Relaxed crystal structures

La3O (R-3c), relaxed in r2SCAN:
{"group": "R-3c", "cell": {"a": 6.584, "c": 17.961}, "sites": [["La", "18e", 0.3515, 0, 0.25], ["O", "6b", 0, 0, 0]]}

La3O (I4/mmm), relaxed in r2SCAN:
{"group": "I4/mmm", "cell": {"a": 3.648, "c": 17.032}, "sites": [["La", "2a", 0, 0, 0], ["La", "4e", 0, 0, 0.3487], ["O", "2b", 0, 0, 0.5]]}

La3O (I4/mmm), no spin, relaxed in r2SCAN:
{"group": "I4/mmm", "cell": {"a": 3.666, "c": 16.27}, "sites": [["La", "2a", 0, 0, 0], ["La", "4e", 0, 0, 0.345], ["O", "2b", 0, 0, 0.5]]}

La3O (P63/mcm), relaxed in r2SCAN:
{"group": "P6_3/mcm", "cell": {"a": 6.679, "c": 6.066}, "sites": [["La", "6g", 0.3138, 0, 0.25], ["O", "2b", 0, 0, 0]]}
